Relaxed structures from a DFT study of interstitial H next to interstitial O in SiC (P63mc); 4H polytype

They can include metastable forms, forms that only their symmetry keeps from distorting, and reference structures, such as a clean host or a free molecule. Many lattices were held, and may come from another functional. Learned potentials proposed many of the starting structures, and made any amorphous part.

A supercell with the defect (48 C, 1 H, 1 O and 48 Si atoms, charge +1), relaxed in r2SCAN:
98
Lattice="9.2337 5.3311 0 -9.2337 5.3311 0 0 5.3311 10.0772" pbc="T T T"
Si 1.577 2.687 0.016
Si -6.087 5.324 0.008
Si -3.053 5.339 0.002
Si 0.028 5.399 0.011
Si 1.561 8.016 0.004
Si -1.451 2.869 0.124
Si -9.014 5.307 0.126
C 6.195 5.353 1.813
C 1.551 2.673 1.901
C -6.138 5.331 1.896
C -3.067 5.336 1.892
C 3.081 5.333 1.884
C 0.012 5.354 1.902
C -4.614 7.998 1.881
C -1.533 8.005 1.884
C 1.552 8.005 1.895
C 4.625 7.989 1.879
C -1.518 2.714 1.962
C 0.055 10.657 1.965
Si -4.612 4.435 2.505
Si 1.544 4.45 2.528
Si 4.621 4.444 2.502
Si -6.146 7.107 2.53
Si -3.075 7.116 2.51
Si 0.012 7.123 2.526
Si 3.083 7.106 2.519
Si 6.168 7.126 2.509
Si -1.516 9.774 2.506
Si 0.024 1.79 2.554
Si -1.525 4.48 2.556
Si 1.579 9.763 2.566
C 1.537 4.44 4.42
C -1.543 4.453 4.43
C -6.157 7.105 4.422
C -3.085 7.105 4.399
C -0.002 7.113 4.418
C 3.069 7.098 4.41
C 6.156 7.1 4.405
C 4.588 9.749 4.379
C -4.61 9.776 4.396
C -1.545 9.777 4.403
C 1.542 9.762 4.441
C 0.004 12.44 4.434
Si -3.127 5.309 4.964
Si 0.002 5.333 5.03
Si 3.077 5.327 5.032
Si -4.618 7.998 5.03
Si -1.547 8.001 5.016
Si 4.604 7.982 5.022
Si 7.693 7.998 5.038
Si -3.078 10.661 5.036
Si -0.002 10.66 5.04
Si 3.07 10.655 5.038
Si -7.695 7.998 5.05
Si 1.537 7.989 5.052
C 6.049 10.605 6.813
C -0.032 5.33 6.934
C -4.625 7.994 6.925
C -1.561 7.971 6.926
C 1.522 7.984 6.943
C 4.589 7.97 6.911
C -6.166 10.648 6.919
C -3.082 10.649 6.926
C -0.018 10.657 6.925
C 3.045 10.652 6.92
C -1.551 13.324 6.931
C 1.525 13.332 6.936
Si -1.667 6.148 7.297
Si 6.118 8.849 7.518
Si 4.566 11.543 7.521
Si 1.546 6.211 7.569
Si -6.163 8.882 7.559
Si -3.084 8.874 7.562
Si -0.006 8.895 7.568
Si 3.063 8.877 7.554
Si -4.625 11.532 7.55
Si -1.548 11.548 7.559
Si 1.518 11.555 7.554
Si -0.015 14.221 7.566
H -0.405 6.871 8.728
O 7.137 11.23 8.972
C 6.115 8.83 9.426
C 3.089 8.893 9.449
C -4.582 11.531 9.445
C 4.548 11.546 9.427
C 1.54 11.594 9.448
C 1.66 6.229 9.472
C -6.132 8.889 9.454
C -3.045 8.871 9.466
C 0.067 8.988 9.474
C -1.525 11.57 9.454
C 0.003 14.255 9.469
C -0.989 6.537 9.584
Si 5.943 10.54 10.037
Si 3.036 10.668 10.072
Si -4.635 13.288 10.071
Si -1.539 13.344 10.076
Si 4.63 13.317 10.075

A supercell with the defect (48 C, 1 H, 1 O and 48 Si atoms, charge +1), relaxed in HSE06:
98
Lattice="9.2337 5.3311 0 -9.2337 5.3311 0 0 5.3311 10.0772" pbc="T T T"
Si 1.576 2.687 0.015
Si -6.087 5.324 0.008
Si -3.053 5.339 0.001
Si 0.028 5.399 0.011
Si 1.561 8.016 0.004
Si -1.45 2.868 0.124
Si -9.014 5.308 0.126
C 6.195 5.353 1.813
C 1.551 2.672 1.902
C -6.138 5.331 1.895
C -3.067 5.335 1.892
C 3.081 5.333 1.884
C 0.012 5.354 1.902
C -4.614 7.998 1.881
C -1.533 8.005 1.884
C 1.552 8.005 1.895
C 4.624 7.989 1.879
C -1.518 2.713 1.963
C 0.054 10.657 1.966
Si -4.613 4.435 2.504
Si 1.544 4.449 2.528
Si 4.622 4.444 2.502
Si -6.147 7.108 2.529
Si -3.075 7.116 2.51
Si 0.012 7.123 2.526
Si 3.083 7.106 2.519
Si 6.168 7.126 2.509
Si -1.517 9.774 2.507
Si 0.024 1.79 2.554
Si -1.525 4.48 2.557
Si 1.579 9.763 2.566
C 1.537 4.439 4.42
C -1.543 4.452 4.43
C -6.157 7.105 4.422
C -3.085 7.104 4.399
C -0.002 7.112 4.418
C 3.069 7.097 4.41
C 6.156 7.1 4.405
C 4.588 9.749 4.379
C -4.61 9.776 4.396
C -1.545 9.776 4.403
C 1.542 9.762 4.441
C 0.004 12.44 4.435
Si -3.128 5.309 4.964
Si 0.002 5.333 5.03
Si 3.077 5.327 5.032
Si -7.695 7.997 5.05
Si -4.618 7.998 5.03
Si -1.547 8.001 5.016
Si 4.604 7.982 5.022
Si 7.693 7.998 5.038
Si -3.078 10.661 5.037
Si -0.002 10.66 5.04
Si 3.07 10.655 5.037
Si 1.537 7.989 5.052
C 6.048 10.605 6.814
C -0.032 5.33 6.935
C -4.625 7.994 6.925
C -1.561 7.971 6.927
C 1.522 7.984 6.943
C 4.589 7.97 6.911
C -6.166 10.648 6.919
C -3.082 10.649 6.927
C -0.019 10.656 6.925
C 3.044 10.652 6.92
C -1.551 13.324 6.931
C 1.525 13.332 6.937
Si -1.667 6.148 7.297
Si 6.117 8.849 7.519
Si 4.566 11.543 7.521
Si 1.545 6.211 7.569
Si -6.163 8.882 7.559
Si -3.084 8.875 7.562
Si -0.006 8.894 7.568
Si 3.063 8.877 7.554
Si -4.626 11.532 7.55
Si -1.548 11.548 7.559
Si 1.518 11.554 7.554
Si -0.015 14.22 7.566
H -0.398 6.875 8.728
O 7.142 11.233 8.974
C 6.116 8.83 9.426
C 3.089 8.894 9.449
C -4.582 11.531 9.445
C 4.548 11.547 9.427
C 1.54 11.594 9.448
C 1.66 6.23 9.472
C -6.133 8.89 9.454
C -3.045 8.872 9.466
C 0.067 8.987 9.474
C -1.525 11.57 9.454
C 0.003 14.255 9.469
C -0.992 6.535 9.578
Si 5.944 10.541 10.036
Si -4.604 7.987 10.075
Si 3.036 10.668 10.072
Si -4.635 13.288 10.07
Si -1.538 13.343 10.076

A supercell with the defect (48 C, 1 H, 1 O and 48 Si atoms, charge +1), relaxed in PBEsol:
98
Lattice="9.2337 5.3311 0 -9.2337 5.3311 0 0 5.3311 10.0772" pbc="T T T"
Si 1.575 2.686 0.015
Si -6.085 5.323 0.008
Si -3.051 5.337 0.001
Si 0.029 5.402 0.012
Si 1.561 8.018 0.004
Si -1.451 2.871 0.125
Si -9.011 5.305 0.126
C 6.195 5.353 1.816
C 1.55 2.672 1.901
C -6.139 5.332 1.896
C -3.068 5.335 1.892
C 3.081 5.333 1.884
C 0.012 5.354 1.903
C -4.614 7.998 1.882
C -1.533 8.004 1.884
C 1.552 8.006 1.894
C 4.624 7.988 1.879
C -1.519 2.712 1.966
C 0.053 10.657 1.969
Si -4.613 4.434 2.503
Si 1.544 4.449 2.528
Si 4.623 4.445 2.502
Si -6.147 7.108 2.53
Si -3.075 7.116 2.51
Si 0.012 7.124 2.526
Si 3.082 7.105 2.519
Si 6.167 7.126 2.511
Si -1.517 9.774 2.508
Si 0.023 1.79 2.554
Si -1.524 4.481 2.558
Si 1.58 9.762 2.567
C 1.537 4.439 4.419
C -1.543 4.453 4.432
C -6.157 7.105 4.422
C -3.085 7.105 4.399
C -0.002 7.113 4.418
C 3.068 7.097 4.41
C 6.156 7.101 4.406
C 4.586 9.747 4.377
C -4.61 9.776 4.396
C -1.545 9.777 4.403
C 1.542 9.762 4.443
C 0.003 12.44 4.435
Si -3.129 5.309 4.961
Si 0.003 5.334 5.031
Si 3.077 5.327 5.032
Si -4.618 7.999 5.03
Si -1.547 8.001 5.016
Si 4.604 7.982 5.024
Si 7.693 7.998 5.039
Si -3.078 10.661 5.038
Si -0.003 10.66 5.04
Si 3.071 10.655 5.038
Si -7.695 7.997 5.051
Si 1.537 7.989 5.053
C 6.043 10.602 6.813
C -0.029 5.329 6.934
C -4.625 7.994 6.925
C -1.56 7.973 6.926
C 1.522 7.984 6.944
C 4.587 7.969 6.911
C -6.167 10.648 6.919
C -3.083 10.649 6.927
C -0.02 10.656 6.925
C 3.043 10.651 6.921
C -1.551 13.324 6.931
C 1.525 13.332 6.937
Si -1.666 6.149 7.286
Si 6.117 8.85 7.52
Si 4.566 11.543 7.523
Si 1.545 6.211 7.57
Si -6.164 8.882 7.559
Si -3.085 8.875 7.563
Si -0.007 8.893 7.569
Si 3.063 8.877 7.555
Si -4.627 11.531 7.551
Si -1.549 11.548 7.559
Si 1.516 11.554 7.554
Si -0.016 14.22 7.566
H -0.385 6.881 8.71
O 7.139 11.233 8.97
C 6.117 8.827 9.426
C 3.09 8.894 9.449
C -4.58 11.53 9.445
C 4.546 11.548 9.427
C 1.541 11.596 9.448
C 1.663 6.231 9.47
C -6.132 8.89 9.453
C -3.046 8.871 9.465
C 0.07 8.989 9.473
C -1.525 11.569 9.454
C 0.002 14.254 9.468
C -0.988 6.537 9.575
Si 5.939 10.538 10.043
Si 3.034 10.667 10.072
Si -4.636 13.287 10.071
Si -1.538 13.343 10.075
Si 4.63 13.317 10.074

A supercell with the defect (48 C, 1 H, 1 O and 48 Si atoms, charge +1), relaxed in RPBE:
98
Lattice="9.2337 5.3311 0 -9.2337 5.3311 0 0 5.3311 10.0772" pbc="T T T"
Si 1.576 2.686 0.015
Si -6.084 5.323 0.008
Si -3.051 5.338 0.001
Si 0.029 5.403 0.012
Si 1.561 8.018 0.004
Si -1.451 2.874 0.126
Si -9.008 5.304 0.127
C 6.194 5.353 1.818
C 1.55 2.672 1.901
C -6.139 5.332 1.896
C -3.068 5.335 1.892
C 3.081 5.332 1.884
C 0.012 5.354 1.903
C -4.614 7.998 1.882
C -1.533 8.004 1.884
C 1.552 8.005 1.894
C 4.624 7.988 1.879
C -1.52 2.712 1.966
C 0.052 10.657 1.969
Si -4.613 4.434 2.503
Si 1.544 4.449 2.528
Si 4.622 4.444 2.503
Si -6.147 7.108 2.53
Si -3.075 7.116 2.51
Si 0.012 7.124 2.526
Si 3.082 7.105 2.519
Si 6.166 7.125 2.511
Si -1.518 9.773 2.508
Si 0.023 1.79 2.555
Si -1.525 4.481 2.558
Si 1.58 9.762 2.567
C 1.537 4.438 4.419
C -1.543 4.453 4.432
C -6.157 7.105 4.422
C -3.085 7.105 4.399
C -0.002 7.113 4.418
C 3.068 7.097 4.41
C 6.156 7.101 4.406
C 4.586 9.747 4.377
C -4.61 9.776 4.397
C -1.545 9.777 4.403
C 1.541 9.762 4.443
C 0.003 12.44 4.435
Si -3.129 5.309 4.961
Si 0.003 5.334 5.03
Si 3.077 5.327 5.031
Si -4.618 7.999 5.03
Si -1.547 8.002 5.015
Si 4.604 7.982 5.023
Si 7.692 7.998 5.039
Si -3.079 10.661 5.038
Si -0.003 10.66 5.04
Si 3.071 10.655 5.038
Si -7.695 7.997 5.05
Si 1.537 7.989 5.053
C 6.043 10.602 6.812
C -0.028 5.329 6.933
C -4.625 7.994 6.925
C -1.56 7.974 6.924
C 1.522 7.984 6.943
C 4.587 7.969 6.911
C -6.166 10.648 6.919
C -3.083 10.649 6.927
C -0.02 10.657 6.924
C 3.043 10.651 6.921
C -1.551 13.324 6.932
C 1.525 13.332 6.937
Si -1.665 6.15 7.284
Si 6.117 8.849 7.52
Si 4.566 11.543 7.522
Si 1.545 6.211 7.569
Si -6.163 8.882 7.559
Si -3.085 8.875 7.562
Si -0.006 8.894 7.568
Si 3.063 8.877 7.555
Si -4.626 11.531 7.551
Si -1.549 11.548 7.559
Si 1.516 11.554 7.554
Si -0.015 14.22 7.566
H -0.392 6.878 8.714
O 7.138 11.231 8.972
C 6.116 8.826 9.426
C 3.09 8.894 9.449
C -4.58 11.529 9.445
C 4.545 11.548 9.427
C 1.54 11.596 9.447
C 1.665 6.231 9.47
C -6.132 8.89 9.453
C -3.046 8.871 9.465
C 0.071 8.991 9.472
C -1.525 11.57 9.454
C 0.002 14.255 9.468
C -0.982 6.541 9.579
Si 5.935 10.536 10.046
Si 3.033 10.667 10.073
Si -4.636 13.286 10.071
Si -1.538 13.343 10.076
Si 4.63 13.317 10.074
